Relaxed point defects in TiSiFeRu (F-43m)

Each is one defect in a periodic cell, named by the atoms that it adds and removes. Nearby atoms may have rearranged, and its site needn't be the most stable one. Unless it was free, the lattice is the bulk crystal's, which may come from another functional.

Ru in place of one Si atom (Fe16Ru17Si15Ti16, charge -4), loosely relaxed in r2SCAN:
64
Lattice="-5.8214 5.8214 -5.8214 5.8214 5.8214 -5.8214 -5.8214 -5.8214 -5.8214" pbc="T T T"
Ru -4.367 4.376 -16
Ti -2.959 5.959 -14.555
Fe -1.481 1.46 -13.1
Fe -4.377 4.359 -13.097
Ru -1.494 4.374 -13.117
Fe -1.451 7.264 -13.022
Ti -8.735 2.906 -11.675
Si -5.818 2.906 -11.666
Si -2.918 0.016 -11.612
Ti 0 0.014 -11.635
Ti -2.924 2.909 -11.644
Si -2.918 5.8 -11.61
Si 0.005 8.733 -11.624
Ru -7.256 1.425 -10.29
Fe -1.448 -1.442 -10.156
Fe -4.372 1.463 -10.189
Ru -1.45 1.475 -10.178
Ru -4.384 4.348 -10.173
Fe -1.466 4.36 -10.198
Ru -1.455 7.27 -10.164
Ru -4.382 -1.446 -10.147
Si 0.026 5.776 -8.75
Si -5.859 0.017 -8.743
Ti -2.914 0.014 -8.734
Si 0.023 0.043 -8.72
Ti -5.934 2.917 -8.734
Si -2.903 2.912 -8.734
Ti 0.164 2.915 -8.733
Ru 2.815 2.925 -8.73
Ti 2.864 5.671 -8.734
Ti -2.915 5.807 -8.734
Ti 0 8.731 -8.734
Si 2.893 8.729 -8.734
Fe -4.389 -1.441 -7.335
Ru -1.454 -1.447 -7.305
Ru -4.383 1.476 -7.296
Fe -1.465 1.461 -7.273
Ru -1.45 4.35 -7.287
Fe -4.372 4.359 -7.281
Fe -1.451 7.263 -7.312
Ru 1.455 7.265 -7.287
Ru 4.389 4.397 -7.169
Ru 1.409 1.421 -7.096
Fe 1.435 4.374 -7.097
Si -5.858 -2.913 -5.872
Ti -5.853 0.02 -5.858
Si -2.918 0.022 -5.862
Si -2.917 5.806 -5.853
Ti -0.031 -0.019 -5.793
Ti -2.924 2.913 -5.825
Si -0.037 2.913 -5.777
Ti 2.905 2.913 -5.795
Ti 0 5.808 -5.827
Ru -4.415 -1.419 -4.561
Fe -4.385 -4.374 -4.535
Fe -1.453 -1.446 -4.465
Ru -1.494 1.446 -4.35
Fe -4.377 1.461 -4.376
Fe -1.482 4.359 -4.369
Fe 1.431 1.437 -4.317
Si -0.042 -0.019 -2.904
Ti -0.024 2.909 -2.912
Si 2.9 2.91 -2.914
Ru 1.439 1.444 -1.496

Ru in place of one Si atom (Fe16Ru17Si15Ti16, charge +1, atomic moments summing to 3.2 μB), relaxed in r2SCAN:
64
Lattice="-5.8214 5.8214 -5.8214 5.8214 5.8214 -5.8214 -5.8214 -5.8214 -5.8214" pbc="T T T"
Ti -2.919 5.794 -14.556
Fe -1.462 1.46 -13.095
Fe -4.383 4.361 -13.095
Ru -1.47 4.363 -13.102
Ru -4.391 7.245 -13.069
Fe -1.476 7.275 -13.097
Ti -0.015 5.828 -11.651
Si -2.919 0.013 -11.633
Ti -0.009 0.007 -11.637
Si -5.827 2.904 -11.649
Ti -2.923 2.911 -11.643
Si -0.019 2.917 -11.649
Si -2.926 5.808 -11.633
Si -0.006 8.739 -11.643
Fe -1.462 -1.449 -10.185
Ru -7.277 1.422 -10.224
Fe -4.379 1.453 -10.192
Ru -1.468 1.462 -10.183
Fe 1.452 1.456 -10.188
Ru -4.378 4.361 -10.183
Fe -1.467 4.368 -10.192
Ru -1.471 7.281 -10.185
Fe 1.437 7.282 -10.196
Ru 1.446 10.185 -10.186
Si -5.827 -0.004 -8.742
Ti -2.923 0.002 -8.734
Si -0.018 -0.003 -8.728
Ti -5.823 2.908 -8.736
Si -2.923 2.911 -8.733
Ti -0.023 2.914 -8.734
Ru 2.899 2.911 -8.731
Ti -2.923 5.819 -8.734
Si -0.019 5.824 -8.742
Ti 2.895 5.848 -8.735
Ti -0.012 8.732 -8.734
Si 2.898 8.732 -8.734
Ru -1.47 -1.457 -7.281
Fe -4.383 -1.45 -7.285
Ru -4.378 1.46 -7.283
Fe -1.467 1.454 -7.278
Fe -4.378 4.366 -7.278
Ru -1.468 4.362 -7.283
Fe 1.452 4.369 -7.274
Fe -1.462 7.27 -7.286
Ru 1.446 7.28 -7.281
Ru 4.367 4.397 -7.248
Ti -2.922 -2.911 -5.852
Si -2.925 0.014 -5.838
Ti -0.015 -0.006 -5.817
Ti -2.923 2.911 -5.825
Si -0.019 2.903 -5.822
Ti 2.898 2.911 -5.797
Si -2.921 5.807 -5.838
Ti -0.008 5.815 -5.83
Fe -1.475 -1.455 -4.368
Ru -4.39 -1.423 -4.402
Fe 1.438 1.449 -4.364
Ru -1.47 1.459 -4.364
Fe -1.461 4.36 -4.375
Ru 1.446 4.363 -4.364
Si -0.007 0.002 -2.906
Ti -0.012 2.911 -2.913
Si 2.898 2.911 -2.913
Ru 1.445 1.458 -1.459

Ru in place of one Si atom (Fe16Ru17Si15Ti16, charge -1, atomic moments summing to 1.1 μB), relaxed in r2SCAN:
64
Lattice="-5.8214 5.8214 -5.8214 5.8214 5.8214 -5.8214 -5.8214 -5.8214 -5.8214" pbc="T T T"
Ru -4.37 4.366 -16.003
Fe -1.467 1.462 -13.099
Fe -4.377 4.359 -13.101
Ru -1.473 4.365 -13.106
Fe -1.444 7.254 -13.061
Si -5.821 2.908 -11.656
Si -0.027 2.911 -11.657
Ti -0.022 5.834 -11.658
Si -2.921 0.01 -11.636
Ti -0.003 0.012 -11.631
Ti -2.923 2.911 -11.645
Si -2.925 5.81 -11.636
Si 0.001 8.735 -11.635
Fe -1.464 -1.452 -10.182
Ru -7.245 1.411 -10.245
Fe 1.413 1.434 -10.216
Fe -4.374 1.455 -10.191
Ru -1.47 1.462 -10.182
Ru -4.376 4.359 -10.182
Fe -1.471 4.366 -10.191
Ru -1.473 7.283 -10.187
Fe 1.44 7.284 -10.193
Ti -8.735 0.041 -8.737
Si -5.827 -0.007 -8.739
Ti -2.924 0 -8.733
Si -0.02 -0.007 -8.732
Ti -5.867 2.902 -8.737
Si -2.922 2.911 -8.733
Ti 0.024 2.919 -8.733
Ru 2.896 2.915 -8.729
Ti -2.922 5.821 -8.734
Si -0.02 5.828 -8.741
Ti 2.89 5.777 -8.733
Ti -0.012 8.732 -8.734
Si 2.898 8.73 -8.734
Fe -4.38 -1.454 -7.289
Ru -1.471 -1.46 -7.282
Ru -4.379 1.461 -7.285
Fe -1.471 1.455 -7.279
Fe -4.374 4.365 -7.279
Ru -1.467 4.36 -7.285
Fe -1.465 7.274 -7.291
Ru 1.449 7.278 -7.283
Ru 1.401 1.412 -7.23
Fe 1.416 4.39 -7.236
Ru 4.4 4.406 -7.23
Ti -2.92 -2.914 -5.801
Si -2.923 0.012 -5.835
Ti -0.021 -0.012 -5.811
Ti -2.923 2.91 -5.823
Si -0.024 2.907 -5.814
Ti 2.896 2.913 -5.849
Si -2.92 5.811 -5.834
Ti -0.003 5.809 -5.835
Ru -4.421 -1.413 -4.427
Fe -1.441 -1.43 -4.395
Ru -1.475 1.456 -4.359
Fe 1.44 1.452 -4.361
Fe -1.465 4.356 -4.373
Ru 1.448 4.362 -4.364
Si -0.005 0.006 -2.91
Ti -0.013 2.91 -2.913
Si 2.898 2.911 -2.913
Ru 1.447 1.459 -1.46

Ru in place of one Si atom (Fe16Ru17Si15Ti16, charge -3, atomic moments summing to 3.2 μB), relaxed in r2SCAN:
64
Lattice="-5.8214 5.8214 -5.8214 5.8214 5.8214 -5.8214 -5.8214 -5.8214 -5.8214" pbc="T T T"
Ti -2.922 5.874 -14.555
Ru -4.37 1.465 -13.105
Fe -1.465 1.468 -13.098
Fe -4.38 4.352 -13.098
Ru -1.475 4.356 -13.105
Fe -1.425 7.225 -13.056
Si -5.827 2.908 -11.654
Si -0.02 2.913 -11.654
Ti -0.023 5.835 -11.658
Si -2.924 0.01 -11.635
Ti -0.002 0.012 -11.632
Ti -2.923 2.91 -11.642
Si -2.923 5.811 -11.634
Si -0.004 8.733 -11.635
Fe -1.464 -1.451 -10.176
Ru -7.234 1.392 -10.248
Fe -4.369 1.454 -10.191
Ru -1.472 1.464 -10.18
Ru -4.374 4.358 -10.18
Fe -1.477 4.367 -10.191
Ru 1.389 4.432 -10.25
Ru -1.476 7.284 -10.18
Fe 1.439 7.292 -10.196
Ru 1.45 10.179 -10.181
Si -5.825 -0.01 -8.735
Ti -2.922 0.003 -8.734
Si -0.021 -0.009 -8.732
Ti -5.894 2.91 -8.734
Si -2.922 2.911 -8.734
Ti 0.051 2.912 -8.734
Ru 2.897 2.914 -8.736
Ti -2.924 5.819 -8.734
Si -0.021 5.831 -8.736
Ti 2.898 5.766 -8.734
Ti -0.012 8.732 -8.734
Si 2.898 8.73 -8.734
Fe -4.381 -1.452 -7.294
Ru -1.475 -1.461 -7.287
Ru -4.373 1.465 -7.286
Fe -1.476 1.454 -7.28
Fe -4.369 4.366 -7.28
Ru -1.473 4.358 -7.286
Fe -1.465 7.272 -7.294
Ru 1.391 1.395 -7.215
Fe 1.4 4.417 -7.23
Ru 4.407 4.426 -7.214
Ti 2.898 2.91 -5.878
Ti -2.923 -2.91 -5.767
Si -2.923 0.011 -5.835
Ti -0.021 -0.012 -5.811
Ti -2.923 2.911 -5.826
Si -0.02 2.91 -5.815
Si -2.92 5.811 -5.834
Ti -0.002 5.808 -5.836
Fe -4.42 -4.417 -4.42
Fe -1.424 -1.408 -4.423
Ru -1.475 1.464 -4.36
Fe 1.44 1.45 -4.355
Fe -1.464 4.351 -4.373
Ru 1.452 4.359 -4.358
Si -0.004 0.009 -2.911
Ti -0.012 2.91 -2.913
Si 2.898 2.911 -2.912
Ru 1.45 1.462 -1.465

Ti in place of one Fe atom (Fe35Ru36Si36Ti37, charge +2), relaxed in r2SCAN:
144
Lattice="0 -5.8214 11.6428 11.6428 0 5.8214 -5.8214 11.6428 0" pbc="T T T"
Ti 1.456 1.455 1.457
Fe -1.467 4.378 1.458
Ru -1.455 7.275 1.454
Ru -4.365 10.214 1.456
Ti -2.917 5.826 2.914
Si -0.001 5.837 2.911
Si -2.91 8.715 2.912
Ti 0.005 8.727 2.912
Si -0.058 -0.058 2.968
Ti 2.969 -0.058 2.967
Ti -0.06 2.972 2.971
Si 2.969 2.969 2.967
Ru 1.456 1.455 4.335
Fe 1.459 -1.466 4.379
Fe -1.465 1.459 4.378
Fe 4.378 1.454 4.377
Ru 7.277 1.455 4.365
Ru -1.465 4.375 4.377
Fe 1.454 4.378 4.378
Ru 4.375 4.373 4.374
Ru -4.369 7.277 4.369
Fe -1.456 7.277 4.371
Ru 1.456 7.273 4.366
Fe 4.364 7.275 4.364
Ru -1.446 10.178 4.374
Fe 1.455 10.184 4.366
Ti 0.002 0.002 5.827
Si 2.912 0 5.838
Ti 5.826 -0.001 5.826
Si 8.716 -0.001 5.821
Si 0 2.912 5.838
Ti 2.909 2.908 5.827
Si 5.826 2.915 5.826
Ti 8.726 2.909 5.824
Si -2.92 5.829 5.831
Ti 0 5.825 5.83
Si 2.914 5.825 5.827
Ti 5.825 5.824 5.826
Ti -2.909 8.728 5.826
Si 0.007 8.725 5.829
Ti 2.907 8.725 5.821
Si 5.821 8.715 5.822
Ru 1.454 -1.456 7.277
Fe 4.37 -1.455 7.278
Ru 7.28 -1.457 7.277
Ru -1.455 1.454 7.275
Fe 1.457 1.456 7.273
Ru 4.369 1.457 7.275
Fe 7.28 1.456 7.276
Ru 10.216 1.455 7.274
Fe -1.457 4.367 7.28
Ru 1.457 4.365 7.277
Fe 4.367 4.366 7.276
Ru 7.278 4.367 7.278
Fe -4.368 7.277 7.281
Ru -1.455 7.275 7.28
Fe 1.457 7.276 7.278
Ru 4.366 7.275 7.278
Fe 7.277 7.28 7.279
Fe 4.355 10.176 7.274
Ti 0.001 -2.914 8.726
Si 2.911 -2.91 8.717
Si -0.003 0.004 8.729
Ti 2.914 0.006 8.727
Si 5.83 0.009 8.726
Ti 8.728 0.004 8.73
Si -2.91 2.907 8.728
Ti 0.004 2.907 8.729
Si 2.913 2.913 8.733
Ti 5.819 2.915 8.734
Si 8.715 2.913 8.733
Ti -2.914 5.823 8.729
Si 0.006 5.818 8.729
Ti 2.912 5.819 8.733
Si 5.819 5.82 8.735
Ti 0.008 8.732 8.728
Si 2.908 8.726 8.735
Ti 5.823 8.726 8.731
Ru 1.453 -4.367 10.215
Fe 7.279 -1.454 10.186
Ru 10.179 -1.463 10.195
Ru -1.464 -1.449 10.178
Fe 1.458 -1.444 10.175
Ru 4.377 -1.448 10.177
Fe -1.456 1.456 10.187
Ru 1.456 1.453 10.184
Fe 4.368 1.457 10.185
Ru 7.278 1.457 10.186
Fe -4.37 4.354 10.177
Ru -1.448 4.357 10.179
Fe 1.455 4.365 10.187
Ru 4.366 4.365 10.187
Fe 7.276 4.369 10.19
Fe -1.443 7.279 10.178
Ru 1.456 7.273 10.188
Fe 4.365 7.278 10.188
Si -0.057 -2.853 11.586
Ti 2.97 -2.852 11.584
Si 5.838 -2.91 11.642
Ti 8.729 -2.915 11.646
Si 11.64 -2.914 11.647
Ti 0.002 0.005 11.644
Si 2.912 0.017 11.641
Ti 5.828 0.007 11.641
Si 8.728 -0.001 11.646
Ti -2.913 2.905 11.646
Si 0.004 2.906 11.639
Ti 2.912 2.912 11.639
Si 5.82 2.912 11.641
Ti 8.725 2.912 11.649
Si -2.853 5.764 11.585
Ti 0.006 5.822 11.644
Si 2.912 5.819 11.641
Ti 5.817 5.821 11.641
Ru 4.338 -4.367 13.098
Fe 7.273 -4.367 13.099
Ru 1.456 -1.486 13.097
Ru 7.276 -1.455 13.097
Fe 10.187 -1.455 13.098
Fe 4.378 -1.443 13.096
Fe 1.454 1.45 13.097
Ru 4.366 1.454 13.095
Fe 7.276 1.456 13.098
Fe -1.444 4.354 13.102
Ru 1.455 4.361 13.095
Fe 4.364 4.364 13.097
Ru 7.274 4.365 13.099
Ru 4.363 7.275 13.098
Si 8.728 -2.908 14.549
Ti 2.909 0.004 14.55
Ti 8.727 0.004 14.549
Si 2.906 2.904 14.547
Ti 5.819 2.905 14.547
Ti 2.906 5.818 14.547
Si 5.82 5.82 14.536
Ti 5.827 -2.914 14.551
Si 5.825 0.005 14.555
Si 0.017 5.82 14.553
Fe 10.175 -4.369 15.997
Fe 7.276 -1.455 16.009
Ru 7.277 1.455 16.008
Ru 4.357 4.357 16
Ti 5.764 5.766 17.407
Si 8.728 0.003 17.461

Fe in place of one Ti atom (Fe37Ru36Si36Ti35, charge +2, atomic moments summing to 2 μB), relaxed in r2SCAN:
144
Lattice="0 -5.8214 11.6428 11.6428 0 5.8214 -5.8214 11.6428 0" pbc="T T T"
Fe 0 0 0.001
Si -2.911 5.822 0
Fe 1.424 1.421 1.423
Ru -4.402 10.222 1.419
Fe -1.454 4.36 1.454
Ru -1.46 7.277 1.454
Si 0.001 0.001 2.934
Ti 2.908 -0.002 2.908
Si 5.821 0.001 2.911
Ti -0.002 2.908 2.907
Si 2.912 2.913 2.911
Ti -2.911 5.822 2.913
Si 0.001 5.822 2.913
Ti 2.91 5.822 2.911
Si -2.916 8.738 2.905
Ti 0 8.73 2.911
Fe 1.455 -1.453 4.36
Fe -1.453 1.454 4.36
Ru 1.457 1.454 4.361
Fe 4.366 1.455 4.362
Ru 7.281 1.455 4.367
Ru -1.454 4.362 4.362
Fe 1.454 4.364 4.363
Ru 4.367 4.369 4.366
Ru -4.366 7.28 4.364
Fe -1.454 7.277 4.367
Ru 1.459 7.28 4.367
Fe 4.367 7.285 4.369
Ru -1.456 10.187 4.361
Fe 1.461 10.19 4.367
Si 0 -2.91 5.822
Ti 0.002 0 5.823
Si 2.914 0.001 5.822
Ti 5.82 0 5.822
Si 8.709 0.001 5.822
Ti -2.911 2.911 5.821
Si 0.001 2.914 5.821
Ti 2.912 2.912 5.821
Si 5.822 2.914 5.822
Ti 8.736 2.908 5.824
Si -2.908 5.821 5.822
Ti 0.001 5.822 5.821
Si 2.908 5.823 5.822
Ti 5.821 5.821 5.823
Ti -2.908 8.732 5.821
Si 0 8.73 5.822
Ti 2.914 8.736 5.82
Si 5.821 8.709 5.823
Ru 10.225 1.418 7.239
Fe 4.399 10.222 7.244
Ru 1.456 -1.461 7.277
Fe 4.37 -1.455 7.276
Ru 7.281 -1.455 7.276
Ru -1.455 1.453 7.273
Fe 1.456 1.455 7.273
Ru 4.37 1.456 7.276
Fe 7.285 1.456 7.276
Fe -1.459 4.368 7.279
Ru 1.456 4.365 7.276
Fe 4.367 4.371 7.278
Ru 7.282 4.364 7.277
Fe -4.367 7.276 7.283
Ru -1.458 7.274 7.279
Fe 1.458 7.282 7.276
Ru 4.367 7.281 7.278
Fe 7.276 7.283 7.278
Ti 0.002 -2.914 8.734
Si 2.906 -2.917 8.738
Ti 5.821 -2.911 8.732
Si 0 0 8.729
Ti 2.912 -0.001 8.73
Si 5.822 0 8.735
Ti 8.736 0.003 8.729
Si -2.91 2.91 8.73
Ti 0 2.909 8.731
Si 2.911 2.911 8.733
Ti 5.822 2.913 8.734
Si 8.738 2.905 8.728
Ti -2.914 5.823 8.735
Si -0.001 5.821 8.73
Ti 2.91 5.822 8.734
Si 5.821 5.821 8.736
Si 2.909 8.733 8.733
Ti 5.824 8.736 8.73
Ru 1.419 -4.404 10.223
Ru -1.455 -1.46 10.186
Fe 1.453 -1.463 10.188
Ru 4.363 -1.461 10.187
Fe 7.279 -1.452 10.185
Ru 10.188 -1.456 10.183
Fe -1.46 1.456 10.189
Ru 1.455 1.451 10.186
Fe 4.366 1.456 10.189
Ru 7.28 1.454 10.184
Fe -4.4 4.4 10.222
Ru -1.461 4.364 10.188
Fe 1.451 4.366 10.189
Ru 4.365 4.365 10.191
Fe 7.277 4.368 10.192
Fe -1.462 7.275 10.189
Ru 1.452 7.275 10.188
Fe 4.367 7.282 10.188
Si 0 -2.888 11.642
Ti 2.907 -2.914 11.64
Si 5.82 -2.908 11.643
Ti 8.73 -2.911 11.643
Ti 0 0.001 11.643
Si 2.913 0 11.643
Ti 5.82 0.001 11.643
Si 8.729 0.001 11.642
Ti -2.914 2.914 11.645
Si 0 2.908 11.643
Ti 2.909 2.909 11.644
Si 5.821 2.909 11.644
Si -2.888 5.821 11.643
Ti 0.001 5.82 11.644
Si 2.907 5.821 11.644
Ti 5.821 5.821 11.642
Ru 4.362 -4.367 13.098
Fe 7.277 -4.367 13.103
Ru 1.455 -1.461 13.096
Fe 4.363 -1.458 13.097
Ru 7.276 -1.455 13.097
Fe 10.189 -1.459 13.099
Fe 1.454 1.453 13.098
Ru 4.366 1.458 13.102
Fe 7.275 1.46 13.101
Fe -1.461 4.367 13.097
Ru 1.456 4.365 13.103
Fe 4.366 4.368 13.106
Ru 7.276 4.366 13.102
Ru 4.366 7.275 13.102
Si 5.821 5.821 14.531
Ti 5.821 -2.908 14.554
Si 8.731 -2.909 14.553
Si 5.821 0.002 14.551
Ti 8.732 0.001 14.552
Si 2.916 2.917 14.56
Ti 5.819 2.914 14.557
Ti 2.913 5.819 14.557
Fe 10.22 -4.398 16.042
Fe 7.281 -1.455 16.011
Ru 7.276 1.459 16.009
Ru 4.402 4.402 16.045

Ti in place of one Ru atom (Fe36Ru35Si36Ti37, charge +2), relaxed in r2SCAN:
144
Lattice="0 -5.8214 11.6428 11.6428 0 5.8214 -5.8214 11.6428 0" pbc="T T T"
Fe 1.456 1.457 1.457
Fe -1.455 4.365 1.456
Ru -1.455 7.278 1.455
Ru -4.364 10.188 1.456
Si -0.004 -0.003 2.909
Ti 2.912 -0.002 2.913
Ti -0.003 2.912 2.912
Si 2.873 2.873 2.874
Ti -2.908 5.824 2.915
Si -0.012 5.823 2.91
Si -2.91 8.734 2.913
Ti -0.003 8.736 2.91
Si 0.001 11.631 2.91
Fe 1.457 -1.455 4.366
Ru 1.446 1.444 4.368
Ru 7.287 1.444 4.363
Fe -1.455 1.457 4.366
Fe 4.366 1.512 4.367
Ru -1.449 4.365 4.366
Fe 1.513 4.366 4.365
Ti 4.368 4.371 4.36
Fe 4.365 7.22 4.364
Ru -4.364 7.277 4.367
Fe -1.454 7.28 4.367
Ru 1.445 7.286 4.363
Ru -1.455 10.194 4.368
Fe 1.456 10.188 4.367
Si 0 -2.911 5.821
Ti -0.004 -0.004 5.822
Si 2.909 -0.012 5.824
Ti 5.821 -0.003 5.822
Si 8.735 -0.003 5.823
Ti -2.911 2.912 5.821
Si -0.012 2.909 5.823
Ti 8.736 2.911 5.82
Si -2.91 5.823 5.823
Ti -0.003 5.822 5.821
Ti -2.911 8.732 5.823
Si -0.003 8.735 5.824
Ti 2.912 8.735 5.82
Si 5.822 8.745 5.821
Ti 2.876 2.876 5.855
Si 5.858 2.875 5.857
Si 2.872 5.859 5.859
Ti 5.857 5.854 5.857
Fe 4.368 4.366 7.221
Ru 1.454 -1.457 7.278
Fe 4.367 -1.454 7.28
Ru 7.277 -1.456 7.276
Ru 4.364 1.445 7.286
Ru -1.458 1.453 7.277
Fe 1.459 1.462 7.272
Fe 7.277 1.457 7.276
Ru 10.188 1.455 7.276
Fe -1.456 4.367 7.275
Ru 1.446 4.363 7.285
Ru 7.288 4.367 7.287
Fe -4.366 7.277 7.277
Ru -1.454 7.276 7.276
Fe 1.458 7.275 7.275
Ru 4.37 7.286 7.285
Fe 7.273 7.271 7.271
Fe 4.366 10.189 7.275
Ti 0.001 -2.914 8.731
Si 2.91 -2.912 8.732
Ti 5.821 -2.91 8.731
Si -0.002 -0.003 8.733
Ti 2.909 -0.004 8.734
Si 5.824 -0.003 8.735
Ti 8.734 -0.001 8.733
Si -2.908 2.915 8.73
Ti -0.005 2.911 8.734
Si 2.91 2.91 8.743
Ti 5.822 2.912 8.735
Si 8.736 2.909 8.736
Ti -2.911 5.822 8.731
Si -0.004 5.824 8.734
Ti 2.913 5.82 8.734
Si 5.824 5.824 8.744
Si 2.91 8.736 8.734
Ti 5.823 8.736 8.736
Ru 1.456 -4.367 10.188
Ru -1.461 -1.458 10.187
Fe 1.454 -1.456 10.188
Ru 4.365 -1.457 10.192
Fe 7.275 -1.455 10.187
Ru 10.187 -1.456 10.187
Fe -1.456 1.454 10.187
Ru 1.454 1.454 10.186
Fe 4.367 1.455 10.187
Ru 7.277 1.454 10.187
Fe -4.367 4.367 10.187
Ru -1.456 4.366 10.185
Fe 1.458 4.366 10.186
Ru 4.369 4.365 10.18
Fe 7.279 4.366 10.188
Fe -1.456 7.279 10.188
Ru 1.457 7.275 10.184
Fe 4.366 7.276 10.187
Ti 0.001 -5.821 11.642
Si -0.002 -2.914 11.639
Ti 2.911 -2.91 11.64
Si 5.823 -2.912 11.629
Ti 8.736 -2.912 11.638
Si -2.898 0.001 11.644
Ti -0.003 0 11.639
Si 2.91 0.001 11.63
Ti 5.821 -0.002 11.639
Si 8.735 0.001 11.639
Ti -2.908 2.915 11.643
Si -0.002 2.913 11.639
Ti 2.91 2.913 11.639
Si 5.824 2.914 11.64
Si -2.912 5.819 11.638
Ti 0 5.819 11.637
Si 2.914 5.819 11.639
Ti 5.824 5.821 11.644
Ru 4.368 -4.377 13.088
Fe 7.272 -4.361 13.102
Ru 1.446 -1.455 13.088
Ru 7.286 -1.46 13.087
Fe 10.187 -1.456 13.1
Fe 1.46 1.45 13.103
Ru 4.363 1.464 13.087
Fe 7.276 1.452 13.1
Fe -1.456 4.367 13.099
Ru 1.456 4.365 13.095
Fe 4.367 4.365 13.096
Ru 7.277 4.363 13.098
Ru 4.367 7.274 13.096
Fe 4.365 -1.456 13.158
Ti 5.859 -2.95 14.516
Ti 2.874 0.036 14.518
Si 5.863 0.04 14.513
Si 8.745 -2.913 14.551
Ti 8.735 -0.003 14.555
Si 2.91 2.923 14.552
Ti 5.821 2.914 14.554
Ti 2.915 5.819 14.551
Si 5.824 5.822 14.552
Fe 10.187 -4.368 16.009
Fe 7.219 -1.455 16.01
Ru 7.286 1.464 16.011
Ru 4.367 4.36 16.007

One Ru vacancy (Fe36Ru35Si36Ti36, charge -2), relaxed in r2SCAN:
143
Lattice="0 -5.8214 11.6428 11.6428 0 5.8214 -5.8214 11.6428 0" pbc="T T T"
Ti 0 0.001 0.002
Fe 1.461 1.459 1.46
Fe -1.454 4.366 1.456
Ru -1.454 7.267 1.454
Ru -4.368 10.181 1.452
Si 0.007 0.005 2.916
Ti 2.913 -0.008 2.911
Si 5.818 0.016 2.914
Ti -0.003 2.913 2.914
Si 2.923 2.921 2.924
Ti -2.924 5.817 2.899
Si 0.017 5.817 2.914
Si -2.915 8.721 2.904
Ti 0.01 8.716 2.912
Ti 3.055 5.678 3.056
Fe 1.454 -1.459 4.364
Fe 4.366 1.433 4.366
Fe -1.456 1.455 4.367
Ru 1.469 1.465 4.368
Ru 7.263 1.468 4.364
Ru -1.471 4.362 4.363
Fe 1.434 4.364 4.367
Ru -4.372 7.271 4.363
Fe -1.458 7.269 4.363
Ru 1.469 7.261 4.364
Fe 4.366 7.3 4.368
Ru -1.454 10.169 4.362
Fe 1.455 10.187 4.367
Ti 3.053 3.052 5.68
Ti 5.677 5.677 5.679
Ti 0.011 0.012 5.817
Si 2.915 0.018 5.816
Ti 5.818 -0.005 5.817
Si 8.725 0.011 5.818
Si 0.019 2.913 5.819
Si 5.81 2.922 5.81
Ti 8.736 2.916 5.819
Si -2.914 5.818 5.819
Ti -0.003 5.816 5.818
Si 2.922 5.808 5.811
Si 8.716 5.819 5.819
Ti -2.911 8.729 5.817
Si 0.007 8.721 5.815
Ti 2.913 8.735 5.821
Si 5.818 8.713 5.82
Ru 1.459 -1.453 7.27
Fe 4.367 -1.456 7.269
Ru 7.277 -1.457 7.276
Ru -1.451 1.457 7.275
Fe 1.479 1.481 7.253
Ru 4.363 1.467 7.262
Fe 7.273 1.46 7.273
Ru 10.188 1.455 7.278
Fe -1.455 4.364 7.279
Ru 1.467 4.361 7.266
Fe 4.364 4.366 7.3
Ru 7.262 4.367 7.264
Fe -4.366 7.277 7.277
Ru -1.455 7.273 7.276
Fe 1.46 7.271 7.274
Ru 4.367 7.262 7.266
Fe 7.251 7.252 7.253
Fe 4.367 10.188 7.279
Ti 0.003 -2.905 8.733
Si 2.914 -2.907 8.73
Si 0.01 0.008 8.729
Ti 2.915 0.013 8.719
Si 5.817 0.007 8.722
Ti 8.732 0 8.733
Si -2.914 2.903 8.74
Ti 0.013 2.912 8.725
Si 2.913 2.914 8.717
Ti 5.816 2.914 8.737
Si 8.721 2.915 8.726
Ti -2.908 5.819 8.736
Si 0.008 5.814 8.73
Ti 2.911 5.818 8.74
Si 5.815 5.817 8.715
Ti 0.002 8.731 8.731
Si 2.916 8.725 8.729
Ti 5.817 8.72 8.721
Ru 1.458 -4.367 10.188
Ru -1.437 -1.452 10.19
Fe 1.465 -1.452 10.186
Ru 4.369 -1.454 10.172
Fe 7.278 -1.456 10.188
Ru 10.187 -1.457 10.188
Fe -1.449 1.456 10.189
Ru 1.464 1.455 10.188
Fe 4.365 1.456 10.189
Ru 7.276 1.453 10.188
Fe -4.365 4.366 10.191
Ru -1.453 4.363 10.19
Fe 1.455 4.366 10.195
Ru 4.362 4.363 10.206
Fe 7.268 4.365 10.19
Fe -1.454 7.276 10.189
Ru 1.452 7.278 10.192
Fe 4.362 7.277 10.192
Ti 2.917 -2.907 11.64
Si 11.64 -2.908 11.641
Ti 5.819 -0.002 11.641
Ti -2.918 2.897 11.642
Si 0.006 2.905 11.649
Ti 8.731 2.908 11.645
Ti 5.816 5.821 11.646
Si 0.011 -2.903 11.651
Si 5.819 -2.907 11.663
Ti 8.72 -2.907 11.655
Ti 0.016 -0.001 11.654
Si 2.915 -0.002 11.661
Si 8.728 -0.005 11.651
Ti 2.911 2.901 11.66
Si 5.814 2.904 11.655
Si -2.904 5.825 11.651
Ti -0.002 5.829 11.657
Si 2.903 5.825 11.653
Ru 4.37 -4.357 13.111
Fe 7.252 -4.341 13.123
Ru 1.47 -1.454 13.112
Fe 4.367 -1.456 13.079
Ru 7.266 -1.458 13.111
Fe 10.191 -1.452 13.099
Fe 1.48 1.431 13.125
Ru 4.363 1.441 13.114
Fe 7.273 1.451 13.106
Fe -1.455 4.36 13.098
Ru 1.454 4.364 13.106
Fe 4.363 4.369 13.108
Ru 7.276 4.365 13.101
Ru 4.362 7.281 13.102
Si 8.714 -2.904 14.559
Si 5.812 -0.011 14.567
Ti 8.739 -0.001 14.558
Si 2.913 2.894 14.559
Ti 5.818 2.914 14.56
Ti 2.898 5.834 14.559
Si 5.818 5.825 14.557
Ti 5.679 -2.768 14.696
Fe 10.189 -4.358 16.01
Fe 7.299 -1.454 16.01
Ru 7.265 1.442 16.013
Ru 4.364 4.38 16.012
